Relaxed surfaces of Nb12Ga3Sb (Pmmm)

Miller indices refer to the conventional cell with roughly a = 5.2 Å, b = 5.2 Å, c = 10.4 Å. A slab's termination, or an adsorbate's site, needn't be the most stable one. Unless it was free, the lattice is the bulk crystal's, which may come from another functional.

A (001) slab with Sb2 beyond the crystal's formula (Ga6Nb24Sb4), relaxed in r2SCAN:
34
Lattice="5.2028 0 0 0 10.4128 0 0 0 25.1414" pbc="T T F"
Sb 2.601 2.599 7.367
Sb 2.601 7.814 7.367
Nb 1.234 0 7.644
Nb 3.969 0 7.644
Nb 0 2.426 8.597
Nb 0 7.987 8.597
Nb 2.601 1.303 10.027
Nb 2.601 3.919 10.039
Ga 0 5.206 9.993
Nb 2.601 6.494 10.039
Nb 2.601 9.109 10.027
Ga 0 0 10.125
Nb 0 2.62 11.239
Nb 0 7.793 11.239
Nb 1.307 5.206 12.534
Nb 3.895 5.206 12.534
Nb 1.307 0 12.608
Nb 3.895 0 12.608
Ga 2.601 2.603 12.571
Ga 2.601 7.81 12.571
Nb 0 2.586 13.902
Nb 0 7.827 13.902
Ga 0 5.206 15.017
Ga 0 0 15.148
Nb 2.601 1.287 15.103
Nb 2.601 3.903 15.114
Nb 2.601 6.51 15.114
Nb 2.601 9.125 15.103
Nb 0 2.78 16.544
Nb 0 7.632 16.544
Nb 1.234 5.206 17.497
Nb 3.969 5.206 17.497
Sb 2.601 2.608 17.775
Sb 2.601 7.805 17.775

A (001) slab with Nb2Sb beyond the crystal's formula (Ga3Nb14Sb2), relaxed in r2SCAN:
19
Lattice="5.2028 0 0 0 5.2064 0 0 0 25.1414" pbc="T T F"
Sb 2.601 2.603 7.263
Nb 1.205 0 7.633
Nb 3.998 0 7.633
Nb 0 2.603 8.586
Nb 2.601 1.285 10.005
Nb 2.601 3.922 10.005
Ga 0 0 10.1
Nb 0 2.603 11.313
Nb 1.323 0 12.571
Nb 3.88 0 12.571
Ga 2.601 2.603 12.571
Nb 0 2.603 13.828
Ga 0 0 15.041
Nb 2.601 1.285 15.137
Nb 2.601 3.922 15.137
Nb 0 2.603 16.556
Nb 1.205 0 17.508
Nb 3.998 0 17.508
Sb 2.601 2.603 17.878

A (001) slab with GaNb8Sb2 beyond the crystal's formula (Ga4Nb20Sb3), relaxed in r2SCAN:
27
Lattice="5.2028 0 0 0 5.2064 0 0 0 30.3552" pbc="T T F"
Sb 0 0 7.257
Nb 2.601 1.395 7.616
Nb 2.601 3.811 7.616
Nb 0 2.603 8.582
Nb 1.324 0 9.999
Nb 3.879 0 9.999
Ga 2.601 2.603 10.082
Nb 0 2.603 11.267
Nb 2.601 1.285 12.534
Nb 2.601 3.921 12.534
Ga 0 0 12.593
Nb 0 2.603 13.795
Nb 1.286 0 15.178
Nb 3.917 0 15.178
Sb 2.601 2.603 15.178
Nb 0 2.603 16.56
Ga 0 0 17.763
Nb 2.601 1.285 17.821
Nb 2.601 3.921 17.821
Nb 0 2.603 19.089
Ga 2.601 2.603 20.273
Nb 1.324 0 20.356
Nb 3.879 0 20.356
Nb 0 2.603 21.773
Nb 2.601 1.395 22.739
Nb 2.601 3.811 22.739
Sb 0 0 23.098
